Relaxed point defects in K3SbSeS3 (Cmc21)

Each is one defect in a periodic cell, named by the atoms that it adds and removes. Nearby atoms may have rearranged, and its site needn't be the most stable one. Unless it was free, the lattice is the bulk crystal's, which may come from another functional.

Se in place of one K atom (K17S18Sb6Se7, charge -1), loosely relaxed in r2SCAN:
48
Lattice="-5.343 -5.7642 7.8312 -5.343 5.7642 7.8312 -10.686 0 -7.8312" pbc="T T T"
S -10.691 0.557 -6.588
K -8.581 0.697 -4.091
K -12.647 0.943 -3.909
S -10.706 -0.878 -2.161
S -14.089 -3.079 -1.311
S -12.772 2.579 -1.007
K -2.604 -0.283 -0.329
K -8.334 -0.302 -0.121
K -13.068 -0.414 -0.003
K -10.295 -3.257 0.161
K -15.933 2.824 0.208
Sb -10.756 2.779 0.16
Se -5.389 -0.787 1.251
Se -16.073 -1.238 1.651
S -10.699 0.998 1.721
S -12.314 -2.681 2.401
S -7.397 3.096 2.67
S -8.554 -2.586 2.752
S -14.134 3.185 2.83
Se -15.793 -2.239 3.751
K -13.339 0.07 3.79
Sb -10.571 -2.828 3.936
K -8.327 0.361 3.898
Sb -5.404 2.951 3.915
K -5.111 -2.402 3.994
K -10.916 3.286 4.051
Sb -16.072 3.077 4.155
Se -10.695 -5.023 5.137
Se -5.278 0.833 5.258
Se -16.086 0.905 5.345
S -10.733 -1.073 5.514
S -7.223 -3.106 6.401
S -14.255 -3.148 6.547
S -8.839 2.593 6.52
S -12.658 2.572 6.596
K -18.701 -0.187 7.482
K -13.1 -0.405 7.673
K -8.32 -0.401 7.69
Sb -5.346 -3.251 7.804
K -11.022 -3.364 7.864
Sb -10.726 2.765 7.915
Se -15.994 -0.777 9.183
S -10.643 0.981 9.454
S -9.007 -2.709 10.178
S -7.267 3.193 10.577
K -8.017 0.034 11.5
K -13.039 0.323 11.571
S -10.63 -0.987 13.236

Se in place of one K atom (K17S18Sb6Se7, charge -3), relaxed in r2SCAN:
48
Lattice="-5.343 -5.7642 7.8312 -5.343 5.7642 7.8312 -10.686 0 -7.8312" pbc="T T T"
K -8.229 0.129 -3.471
S -11.043 -0.97 -2.619
S -12.552 2.974 -1.23
S -13.988 -3.085 -1.145
K -13.09 -0.034 -0.373
Se -8.56 -0.437 -0.303
K -2.49 -0.25 -0.329
K -10.582 -2.852 0.004
Sb -15.966 -2.941 0.107
K -6.22 1.968 0.159
Sb -10.642 3.104 0.154
Se -15.983 -0.782 1.377
Se -5.047 -0.831 1.488
S -16.09 -4.744 1.623
S -10.739 1.271 1.622
S -14.232 3.036 2.508
S -8.703 -2.994 2.604
S -12.538 -2.932 2.674
S -7.337 3.043 2.891
K -8.06 -0.03 3.003
K -2.603 0.079 3.363
K -13.173 0.136 3.553
Sb -16.136 2.882 3.894
Sb -10.579 -2.985 3.993
K -16.027 -2.651 4.073
K -5.076 -2.654 4.05
Sb -5.33 2.844 4.076
K -10.543 3.223 4.254
Se -10.457 -5.082 5.335
S -10.615 -1.026 5.32
Se -5.26 0.649 5.278
Se -15.937 0.781 5.274
S -5.21 4.629 5.631
S -13.12 3.584 6.338
S -7.097 -3.063 6.474
S -14.126 -2.489 6.566
S -8.589 2.598 6.691
K -8.452 -0.422 7.689
K -13.166 0.321 7.748
K -5.549 2.427 7.922
K -18.912 -0.19 8.048
Sb -10.657 2.709 8.019
Se -15.964 -0.59 9.374
S -10.514 0.839 9.733
S -8.87 -2.793 10.412
S -7.37 2.75 10.379
K -8.164 0.02 11.703
K -12.875 0.22 11.694

Se in place of one K atom (K17S18Sb6Se7, charge +2, atomic moments summing to 0.6 μB), loosely relaxed in r2SCAN:
48
Lattice="-5.343 -5.7642 7.8312 -5.343 5.7642 7.8312 -10.686 0 -7.8312" pbc="T T T"
K -8.183 0.27 -4.415
K -12.962 0.434 -3.871
S -10.326 -0.9 -2.281
S -14.231 -3.074 -1.369
S -12.449 2.455 -1.348
S -8.585 1.927 -1.092
Se -8.152 -0.399 -0.961
K -13.192 -0.413 -0.119
K -2.346 -0.278 0.045
K -15.908 2.484 0.147
Sb -10.669 2.433 0.156
K -10.484 -2.977 0.259
Se -6.155 -0.512 0.952
Se -16.093 -0.742 1.315
S -15.985 -4.716 1.604
S -10.805 0.695 1.683
S -13.987 3.022 2.627
S -7.162 3.164 2.605
S -12.62 -2.634 2.652
S -17.783 3.27 2.77
S -8.78 -2.848 2.893
K -8.289 0.292 3.548
K -13.171 0.243 3.79
K -10.83 3.186 3.947
K -15.95 -2.458 4.018
Sb -15.847 2.935 4.038
Sb -5.301 2.971 4.032
Sb -10.777 -2.766 4.087
K -5.547 -2.334 4.055
Se -5.387 0.767 5.215
Se -10.853 -4.997 5.302
Se -16.014 0.85 5.387
S -10.758 -0.95 5.578
S -12.853 2.717 6.498
S -8.998 2.957 6.52
S -7.35 -3.097 6.604
K -18.828 -0.278 7.498
K -8.237 -0.087 7.522
K -12.971 -0.387 7.828
Sb -10.912 2.965 7.839
Sb -5.396 -2.925 7.904
K -10.438 -3.178 8.018
Se -15.873 -1.053 8.955
S -10.777 1.285 9.445
S -8.684 -2.601 10.586
K -8.323 0.44 11.576
K -13.094 0.181 11.855
S -10.656 -1.042 13.446

Se in place of one K atom (K17S18Sb6Se7, charge -2, atomic moments summing to 0.6 μB), loosely relaxed in r2SCAN:
48
Lattice="-5.343 -5.7642 7.8312 -5.343 5.7642 7.8312 -10.686 0 -7.8312" pbc="T T T"
S -10.675 0.455 -6.668
K -8.724 0.819 -4.082
K -12.605 0.919 -4.008
S -10.71 -0.832 -2.111
S -14.067 -3.201 -1.37
S -8.81 2.527 -1.172
S -12.704 2.533 -1.016
K -2.556 -0.305 -0.346
K -13.165 -0.485 -0.046
K -8.347 -0.385 -0.031
K -10.414 -3.237 0.163
Sb -10.708 2.741 0.18
K -15.907 2.753 0.277
Se -5.355 -0.812 1.253
Se -16.084 -0.623 1.719
S -10.716 0.981 1.765
S -12.375 -2.667 2.434
S -8.603 -2.616 2.701
S -7.394 3.041 2.685
S -14.102 3.281 2.896
Se -15.994 -2.031 3.604
K -13.376 0.117 3.713
Sb -10.601 -2.833 3.924
K -8.3 0.302 3.938
Sb -5.39 2.913 3.911
K -5.075 -2.434 4.018
K -10.916 3.306 4.062
Sb -16.062 3.138 4.183
Se -10.739 -5.032 5.103
Se -5.247 0.794 5.249
Se -16.04 0.972 5.362
S -10.739 -1.086 5.512
S -7.227 -3.217 6.284
S -8.83 2.552 6.519
S -12.643 2.564 6.614
K -18.723 -0.237 7.479
K -13.101 -0.411 7.623
K -8.238 -0.496 7.683
Sb -5.354 -3.189 7.839
K -10.984 -3.401 7.867
Sb -10.707 2.739 7.922
Se -15.96 -0.796 9.163
S -10.629 0.942 9.438
S -9.002 -2.727 10.175
S -7.262 3.272 10.618
K -8.021 0.089 11.524
K -13.007 0.321 11.596
S -10.619 -1.054 13.243

K in place of one S atom (K19S17Sb6Se6, charge -1), relaxed in r2SCAN:
48
Lattice="-5.343 -5.7642 7.8312 -5.343 5.7642 7.8312 -10.686 0 -7.8312" pbc="T T T"
K -8.104 0.099 -4.488
K -13.155 0.188 -4.019
S -10.566 -1.019 -2.368
Se -5.825 0.443 -2.285
S -14.199 -3.035 -1.417
S -12.635 2.627 -1.238
K -2.339 -0.365 -0.201
K -8.179 -0.52 -0.034
K -13.019 -0.299 0.012
Sb -10.603 2.888 0.04
K -16.039 2.46 0.054
K -10.803 -3.24 0.229
Se -16.082 -0.753 1.204
Se -5.104 -0.767 1.379
S -16.039 -4.73 1.53
S -10.681 1.101 1.639
S -8.554 -2.571 2.286
S -7.239 3.149 2.495
S -14.106 2.918 2.552
S -12.527 -2.624 2.827
K -8.475 0.286 3.81
K -5.662 -2.478 3.948
K -16.425 -2.445 3.878
K -12.871 0.372 3.88
Sb -5.383 2.986 3.932
Sb -15.956 2.893 3.987
Sb -10.401 -2.914 4.121
K -10.594 3.34 4.072
Se -5.43 0.805 5.134
Se -16.005 0.728 5.287
K -13.289 -2.973 5.805
S -10.887 -1.036 5.839
S -7.35 -3.136 6.513
S -12.428 2.619 6.538
S -8.632 2.609 6.572
K -18.962 -0.292 7.503
K -8.401 -0.334 7.685
Sb -5.392 -2.936 7.821
Sb -10.553 2.845 7.925
K -10.326 -3.421 7.971
K -13.103 0.05 8.079
Se -16.172 -0.682 9.19
S -10.557 1.086 9.511
S -8.73 -2.604 10.526
S -7.173 3.085 10.462
K -8.351 0.438 11.643
K -13.349 0.348 11.689
S -10.764 -0.968 13.273

K in place of one S atom (K19S17Sb6Se6, charge +2, atomic moments summing to 0.6 μB), relaxed in r2SCAN:
48
Lattice="-5.343 -5.7642 7.8312 -5.343 5.7642 7.8312 -10.686 0 -7.8312" pbc="T T T"
K -8.245 0.021 -4.397
K -13.068 0.274 -4.105
S -10.57 -1.026 -2.355
S -14.112 -3.106 -1.331
S -12.546 2.701 -1.301
K -13.144 -0.23 -0.263
K -2.289 -0.373 -0.07
Sb -16.025 -2.923 0.02
K -11.109 -3.261 0.105
K -8.38 -0.714 0.066
Sb -10.826 2.924 0.267
Se -15.991 -0.722 1.19
Se -5.31 -0.735 1.258
S -16.015 -4.684 1.592
S -10.686 1.026 1.649
S -14.19 2.946 2.488
S -7.191 3.119 2.506
S -8.899 -2.73 2.579
S -12.785 -2.672 2.832
K -16.413 -2.358 3.811
K -13.044 0.405 3.803
K -8.291 0.31 3.885
Sb -10.743 -2.867 3.997
K -5.306 -2.398 4.017
Sb -16.01 2.896 3.972
Sb -5.324 2.963 3.955
K -10.476 3.291 4.105
Se -5.3 0.787 5.173
Se -10.871 -5.023 5.282
Se -16.007 0.734 5.274
S -10.833 -1.148 5.631
K -13.429 -3.033 5.997
S -7.256 -3.121 6.497
S -12.43 2.626 6.481
S -8.633 2.612 6.581
K -19.109 -0.33 7.593
K -8.317 -0.336 7.779
K -5.526 2.433 7.921
Sb -10.564 2.83 7.901
K -10.218 -3.378 8.02
K -13.176 0.088 8.094
Se -16.186 -0.654 9.3
S -10.634 1.103 9.505
S -8.685 -2.568 10.546
S -7.268 3.1 10.515
K -8.378 0.425 11.699
K -13.067 0.342 11.797
S -10.722 -1.046 13.352

K in place of one Se atom (K19S18Sb6Se5, charge +1), relaxed in r2SCAN:
48
Lattice="-5.343 -5.7642 7.8312 -5.343 5.7642 7.8312 -10.686 0 -7.8312" pbc="T T T"
S -10.705 0.635 -6.425
K -8.162 0.034 -4.391
S -10.637 -1.048 -2.472
S -14.153 -3.052 -1.282
S -12.606 2.706 -1.179
K -2.604 -0.125 -0.409
K -12.896 -0.303 -0.324
K -8.267 -0.252 -0.216
K -16.043 3.223 0.041
K -10.776 -3.315 0.079
Sb -10.689 2.874 0.172
Sb -16.013 -2.981 0.273
Se -5.37 -0.74 1.403
S -10.662 1.039 1.66
K -15.96 0.154 1.814
S -14.151 2.767 2.543
S -8.934 -2.67 2.574
S -7.181 3.015 2.623
S -12.744 -2.603 2.678
K -2.584 0.068 3.454
K -8.182 0.205 3.769
Sb -10.79 -2.835 3.998
Sb -16.021 2.829 3.97
Sb -5.31 3.011 4.037
K -16.048 -3.05 4.109
K -12.838 0.385 4.065
K -10.449 3.255 4.104
K -5.49 -2.489 4.178
Se -16.023 0.595 5.142
Se -10.797 -5.021 5.22
Se -5.25 0.904 5.431
S -10.639 -1.091 5.581
S -14.151 -3.046 6.614
S -12.522 2.687 6.552
S -7.252 -2.995 6.659
S -8.716 2.652 6.702
K -18.832 -0.156 7.502
K -13.065 -0.311 7.741
K -8.479 -0.327 7.722
K -10.608 -3.315 7.98
Sb -10.67 2.844 7.995
Se -16.027 -0.71 9.246
S -10.736 1.055 9.525
S -7.201 2.807 10.37
S -8.687 -2.593 10.555
K -13.237 0.303 11.437
K -8.498 0.437 11.83
S -10.837 -0.836 13.228

K in place of one Se atom (K19S18Sb6Se5, charge -1), relaxed in r2SCAN:
48
Lattice="-5.343 -5.7642 7.8312 -5.343 5.7642 7.8312 -10.686 0 -7.8312" pbc="T T T"
S -10.745 0.694 -6.227
K -8.249 0.146 -4.304
S -10.662 -1.045 -2.381
S -12.65 2.584 -1.294
S -14.066 -3.31 -1.154
K -13.155 -0.404 -0.239
K -2.389 -0.359 -0.161
K -8.257 -0.217 -0.186
K -10.903 -3.359 0.042
Sb -10.739 2.816 0.048
Sb -16.057 -3.008 0.222
Se -5.356 -0.715 1.388
S -10.667 1.037 1.599
K -16.513 0.111 1.744
S -7.037 3.202 2.448
S -8.931 -2.619 2.523
S -14.217 2.886 2.487
S -12.745 -2.565 2.658
K -2.636 0.358 3.769
Sb -10.78 -2.784 3.949
K -7.887 0.334 3.851
Sb -16.064 2.93 3.937
Sb -5.051 2.997 3.871
K -16.115 -2.772 3.959
K -12.879 0.466 3.971
K -10.333 3.308 3.998
K -5.305 -2.399 4.311
Se -16.018 0.672 5.056
Se -10.792 -4.978 5.155
S -10.671 -1.031 5.515
Se -5.413 0.156 6.3
S -14.209 -3.063 6.478
S -12.527 2.72 6.511
S -7.25 -3.355 6.555
S -8.744 2.642 6.641
K -8.386 -0.437 7.503
K -19.09 -0.419 7.635
K -5.435 2.923 7.728
K -13.021 -0.413 7.814
K -10.309 -3.316 7.958
Sb -10.675 2.858 7.96
Se -16.112 -0.759 9.11
S -10.705 1.083 9.477
S -8.388 -2.091 10.323
S -7.298 3.036 10.424
K -13.061 0.41 11.61
K -8.549 0.583 11.904
S -10.765 -0.916 13.219

K in place of one Se atom (K19S18Sb6Se5, charge +2, atomic moments summing to 0.6 μB), relaxed in r2SCAN:
48
Lattice="-5.343 -5.7642 7.8312 -5.343 5.7642 7.8312 -10.686 0 -7.8312" pbc="T T T"
S -10.697 0.637 -6.401
K -8.078 0.004 -4.316
S -10.662 -1.034 -2.512
S -14.155 -3.013 -1.305
S -12.569 2.714 -1.153
K -2.694 -0.147 -0.448
K -12.813 -0.264 -0.293
K -8.281 -0.25 -0.194
K -10.607 -3.302 0.092
Sb -16.03 -3.171 0.112
Sb -10.65 2.878 0.2
Se -5.389 -0.722 1.389
S -10.642 1.043 1.685
K -15.901 0.116 1.808
S -14.162 2.77 2.514
S -8.859 -2.66 2.634
S -12.691 -2.631 2.657
S -7.207 3.012 2.678
K -2.655 0.057 3.468
K -8.206 0.243 3.799
Sb -16.032 2.833 3.942
Sb -10.75 -2.831 4.011
K -5.589 -2.493 4.083
K -12.818 0.396 4.069
Sb -5.318 3.011 4.057
K -10.465 3.251 4.112
K -16.013 -3.066 4.2
Se -16.043 0.609 5.134
Se -10.73 -5.006 5.252
Se -5.255 0.9 5.452
S -10.624 -1.09 5.596
S -12.566 2.712 6.537
S -14.103 -3.045 6.654
S -7.31 -2.939 6.689
S -8.753 2.664 6.687
K -18.735 -0.173 7.498
K -13.079 -0.274 7.699
K -8.536 -0.252 7.762
K -5.373 3.175 7.843
K -10.761 -3.294 8.006
Sb -10.709 2.866 7.976
Se -15.999 -0.699 9.265
S -10.776 1.082 9.514
S -7.214 2.804 10.344
S -8.714 -2.609 10.54
K -13.261 0.231 11.369
K -8.501 0.392 11.759
S -10.829 -0.817 13.243

K in place of one Se atom (K19S18Sb6Se5, charge -2, atomic moments summing to 0.7 μB), loosely relaxed in r2SCAN:
48
Lattice="-5.343 -5.7642 7.8312 -5.343 5.7642 7.8312 -10.686 0 -7.8312" pbc="T T T"
S -10.726 0.728 -6.26
K -8.297 0.116 -4.304
S -10.692 -0.765 -2.357
S -14.071 -3.274 -1.178
S -12.654 2.607 -1.207
K -13.102 -0.375 -0.256
K -8.358 -0.248 -0.184
K -10.865 -3.385 -0.105
K -2.367 -0.374 -0.123
Sb -10.724 2.842 0.107
Sb -16.064 -2.98 0.203
Se -5.401 -0.7 1.366
S -10.646 1.075 1.68
K -16.4 0.155 1.79
S -8.921 -2.642 2.481
S -14.226 2.89 2.506
S -6.982 3.2 2.46
S -12.728 -2.587 2.591
K -2.585 0.282 3.742
K -7.914 0.368 3.818
Sb -10.778 -2.784 3.899
K -12.951 0.44 3.95
Sb -5.003 2.985 3.886
K -10.534 3.306 4.037
K -16.122 -2.865 4.058
Sb -16.092 2.918 4.062
K -5.29 -2.408 4.291
Se -10.802 -4.958 5.142
Se -16.01 0.34 5.066
S -10.66 -1.02 5.463
Se -5.419 0.168 6.275
S -7.26 -3.358 6.541
S -12.581 2.711 6.534
S -14.168 -3.075 6.575
S -8.798 2.671 6.599
K -8.369 -0.414 7.506
K -19.029 -0.373 7.639
K -13.069 -0.374 7.761
K -5.374 2.931 7.751
K -10.339 -3.299 7.937
Sb -10.706 2.863 7.958
Se -16.078 -0.73 9.175
S -10.727 1.069 9.457
S -8.38 -2.12 10.296
S -7.294 3.031 10.354
K -13.06 0.363 11.619
K -8.473 0.573 11.884
S -10.716 -0.908 13.223

Sb in place of one K atom (K17S18Sb7Se6, charge +4), loosely relaxed in r2SCAN:
48
Lattice="-5.343 -5.7642 7.8312 -5.343 5.7642 7.8312 -10.686 0 -7.8312" pbc="T T T"
K -13.188 0.098 -4.117
K -8.227 0.119 -4.024
S -10.722 -1.296 -2.352
S -12.522 2.779 -1.787
S -14.144 -3.159 -0.945
K -8.077 -0.278 -0.465
Sb -10.585 2.942 -0.339
K -2.542 -0.355 -0.234
K -13.077 -0.217 -0.222
K -10.639 -3.316 0.157
Sb -16.012 -2.855 0.372
S -10.443 1.102 1.054
Se -5.382 -0.81 1.32
Se -15.929 -0.688 1.716
S -16.063 -4.208 2.397
S -14.199 2.905 2.495
S -6.835 3.029 2.615
S -8.778 -2.737 2.673
S -12.565 -2.726 2.765
K -8.215 0.306 3.673
Sb -16.123 2.804 3.84
K -13.014 0.233 3.917
K -10.714 3.204 3.897
Sb -16.57 -2.147 3.976
Sb -10.627 -2.881 4.102
K -5.609 -2.483 4.11
Sb -5.171 2.961 4.238
Se -16.22 0.512 5.153
Se -10.654 -5.073 5.327
Se -5.202 0.726 5.356
S -14.454 -2.763 5.505
S -10.536 -1.072 5.595
S -12.603 2.611 6.464
S -8.82 2.652 6.472
S -7.21 -3.067 6.897
K -12.91 -0.362 7.6
K -19.032 -0.414 7.842
K -8.272 -0.162 7.798
K -5.647 2.474 7.947
Sb -10.718 2.788 7.861
K -10.256 -3.295 8.043
Se -15.905 -0.807 8.902
S -10.734 1.036 9.433
S -7.375 3.015 10.402
S -8.443 -2.425 10.778
K -13.147 0.134 11.492
K -8.658 0.605 11.815
S -10.721 -1.002 13.542

Sb in place of one K atom (K17S18Sb7Se6, charge +2), loosely relaxed in r2SCAN:
48
Lattice="-5.343 -5.7642 7.8312 -5.343 5.7642 7.8312 -10.686 0 -7.8312" pbc="T T T"
K -13.177 0.079 -4.108
K -8.361 0.323 -4.044
S -10.743 -1.289 -2.364
S -12.63 2.82 -1.559
S -14.287 -3.065 -1.185
K -8.115 -0.139 -0.449
K -13.045 -0.373 -0.158
K -2.453 -0.385 -0.154
Sb -10.656 2.907 -0.181
K -10.368 -3.344 0.108
K -15.98 2.464 0.109
Sb -16.119 -2.891 0.243
S -10.57 1.055 1.232
Se -5.382 -0.76 1.334
Se -16.051 -0.732 1.568
S -16.131 -4.491 1.989
S -12.446 -2.78 2.489
S -6.867 3.059 2.535
S -14.084 2.897 2.607
S -8.657 -2.73 2.71
K -8.291 0.356 3.641
K -13.178 0.008 3.806
Sb -16.068 2.78 3.851
Sb -10.623 -2.89 3.971
Sb -16.659 -2.179 4.021
K -10.939 3.201 3.962
K -5.705 -2.471 4.088
Sb -5.208 2.957 4.169
Se -16.26 0.505 5.136
Se -10.705 -5.061 5.23
Se -5.273 0.732 5.284
S -10.636 -1.064 5.469
S -14.414 -2.886 5.89
S -8.91 2.711 6.44
S -12.697 2.655 6.559
S -7.355 -3.053 6.78
K -12.924 -0.417 7.604
K -8.284 -0.105 7.698
K -18.992 -0.175 7.826
K -10.301 -3.306 7.948
Sb -10.764 2.844 7.886
Se -15.943 -0.798 9.016
S -10.745 1.041 9.411
S -7.25 3.004 10.296
S -8.462 -2.45 10.788
K -13.184 0.108 11.508
K -8.657 0.631 11.747
S -10.74 -1.009 13.491

Sb in place of one K atom (K17S18Sb7Se6, charge +1, atomic moments summing to 0.6 μB), loosely relaxed in r2SCAN:
48
Lattice="-5.343 -5.7642 7.8312 -5.343 5.7642 7.8312 -10.686 0 -7.8312" pbc="T T T"
K -13.107 0.199 -4.154
K -8.489 0.507 -4.116
S -10.753 -0.967 -2.325
S -14.247 -3.034 -1.341
S -12.635 2.707 -1.299
K -8.192 -0.163 -0.408
K -2.477 -0.41 -0.222
K -13.064 -0.382 -0.097
K -10.462 -3.368 -0.019
Sb -10.633 2.875 0.034
Sb -16.082 -3.06 0.121
K -15.888 2.559 0.175
Se -5.391 -0.772 1.257
S -16.085 -4.958 1.476
S -10.592 1.044 1.474
Se -16.016 -0.992 1.596
S -12.458 -2.68 2.444
S -6.895 3.056 2.513
S -8.689 -2.708 2.642
S -14.058 3.12 2.662
K -8.297 0.378 3.693
K -13.255 0.133 3.797
Sb -10.643 -2.844 3.925
K -5.624 -2.438 4.021
Sb -16.036 2.953 3.976
K -11.052 3.261 4.002
Sb -5.219 2.975 4.133
Sb -16.669 -2.258 4.28
Se -10.765 -5.004 5.192
Se -16.394 0.143 5.156
Se -5.298 0.769 5.282
S -10.657 -1.044 5.456
S -14.317 -2.999 6.2
S -8.952 2.678 6.38
S -7.335 -3.059 6.643
S -12.746 2.595 6.58
K -12.942 -0.463 7.645
K -18.856 -0.165 7.673
K -8.16 -0.112 7.687
K -10.274 -3.288 7.926
Sb -10.781 2.808 7.856
Se -15.883 -0.78 9.15
S -10.717 1.016 9.381
S -7.208 3.107 10.34
S -8.448 -2.45 10.809
K -13.195 0.143 11.515
K -8.619 0.66 11.681
S -10.733 -0.994 13.443

One K vacancy (K47S48Sb16Se16, charge -1), relaxed in r2SCAN:
127
Lattice="10.686 11.5284 0 10.686 -11.5284 0 10.686 0 -15.6624" pbc="T T T"
Sb 21.369 -8.77 -15.592
Sb 16.084 -2.965 -15.572
Sb 26.656 -2.973 -15.58
K 16.28 2.437 -15.592
K 26.468 2.435 -15.592
Sb 21.374 2.822 -15.58
K 21.361 -3.42 -15.468
K 21.375 8.36 -15.479
Se 16.122 -0.779 -14.365
Se 26.619 -0.788 -14.369
Se 21.378 5.023 -14.393
Se 21.374 -6.648 -14.273
S 10.686 0.866 -14.208
S 16.066 -4.757 -14.041
S 21.37 1.039 -14.037
S 15.986 6.766 -14.045
S 17.765 -8.472 -13.235
S 14.295 3.058 -13.239
S 19.46 -2.692 -12.958
S 23.272 -2.695 -12.962
S 18.087 3.159 -12.987
S 24.658 3.152 -12.996
S 19.443 9.024 -12.954
S 12.61 -2.505 -12.947
K 18.659 -5.71 -11.99
K 24.066 -5.719 -11.988
K 13.658 -5.364 -11.896
K 18.996 0.299 -11.872
K 23.74 0.304 -11.874
K 18.376 6.182 -11.884
K 19.248 -10.856 -11.78
K 12.799 0.69 -11.762
Sb 26.645 2.953 -11.751
Sb 16.096 2.951 -11.749
Sb 21.367 -2.818 -11.584
Sb 10.682 -2.743 -11.629
K 16.046 -2.477 -11.618
K 26.67 -2.478 -11.616
K 21.358 3.341 -11.63
Se 16.013 0.777 -10.513
Se 26.725 0.777 -10.512
Se 21.364 6.55 -10.491
Se 21.364 -4.964 -10.326
S 16.063 -6.781 -10.215
S 15.98 4.745 -10.214
S 21.372 -0.972 -10.103
S 10.68 -1.042 -10.003
S 14.123 -3.13 -9.077
S 17.945 -3.057 -9.085
S 12.619 2.645 -9.066
S 8.736 2.662 -9.084
S 19.456 2.655 -9.114
S 23.273 2.669 -9.112
S 17.917 8.395 -9.089
S 14.092 8.462 -9.071
K 18.473 -6.023 -8.062
K 13.685 -6.102 -7.962
K 8.286 -0.321 -7.976
K 18.365 5.42 -7.98
K 13.582 5.48 -8.047
K 13.052 -0.332 -7.935
K 18.962 -0.277 -7.939
K 23.802 -0.258 -7.94
K 16.142 -9.047 -7.769
K 15.941 2.464 -7.763
Sb 10.673 2.829 -7.782
Sb 21.364 2.825 -7.755
K 10.667 -3.344 -7.7
Sb 16.037 -2.936 -7.728
Sb 16.01 8.583 -7.729
K 21.387 -3.226 -7.648
Se 10.676 -6.521 -6.525
Se 5.365 -0.764 -6.495
Se 16.008 -0.752 -6.498
Se 10.678 5.013 -6.527
S 16.059 -4.747 -6.21
S 10.665 1.045 -6.218
S 21.374 1.033 -6.215
S 15.996 6.772 -6.211
S 14.16 -8.442 -5.246
S 8.769 -2.692 -5.177
S 12.587 -2.689 -5.178
S 19.46 -2.634 -5.154
S 7.293 3.093 -5.197
S 14.083 3.093 -5.203
S 17.904 3.074 -5.245
S 12.599 8.905 -5.141
K 18.445 -5.457 -4.072
K 8.315 0.285 -4.065
K 13.039 0.3 -4.061
K 18.425 6.023 -4.067
K 13.599 6.064 -4.086
K 13.643 -5.492 -4.044
K 19 0.331 -4.004
K 23.739 0.342 -4.001
Sb 5.371 2.924 -3.865
Sb 16.005 2.921 -3.868
K 10.687 -8.249 -3.801
Sb 10.678 -2.866 -3.819
K 5.354 -2.504 -3.784
K 15.999 -2.491 -3.788
K 10.669 3.302 -3.807
Sb 10.682 8.737 -3.787
Se 10.683 -5.049 -2.598
Se 5.356 0.736 -2.645
Se 16.006 0.738 -2.639
Se 10.685 6.558 -2.547
S 16.047 -6.812 -2.328
S 10.682 -1.075 -2.283
S 21.364 -1.003 -2.255
S 16.013 4.719 -2.337
S 12.589 -8.878 -1.321
S 7.292 -3.173 -1.289
S 14.071 -3.182 -1.289
S 17.894 -3.111 -1.265
S 8.779 2.634 -1.28
S 12.588 2.625 -1.289
S 19.466 2.653 -1.324
S 14.156 8.424 -1.252
K 7.726 -6.158 -0.14
K 13.644 -6.169 -0.134
K 8.372 -0.388 -0.13
K 12.997 -0.399 -0.118
K 2.502 -0.263 -0.111
K 18.868 -0.269 -0.114
K 7.728 5.465 -0.136
K 13.648 5.463 -0.148
